Relaxed crystal structures

YbTaO (P4/nmm), relaxed in PBE:
{"group": "P4/nmm", "origin": 2, "cell": {"a": 3.392, "c": 24.27}, "sites": [["Ta", "2c", 0.25, 0.25, 0.0343], ["Ta", "2c", 0.25, 0.25, 0.8984], ["Ta", "2c", 0.25, 0.25, 0.1611], ["O", "2c", 0.25, 0.25, 0.2534], ["O", "2c", 0.25, 0.25, 0.6488], ["O", "2c", 0.25, 0.25, 0.4504], ["Yb", "2c", 0.25, 0.25, 0.7504], ["Yb", "2c", 0.25, 0.25, 0.3504], ["Yb", "2c", 0.25, 0.25, 0.5498]]}
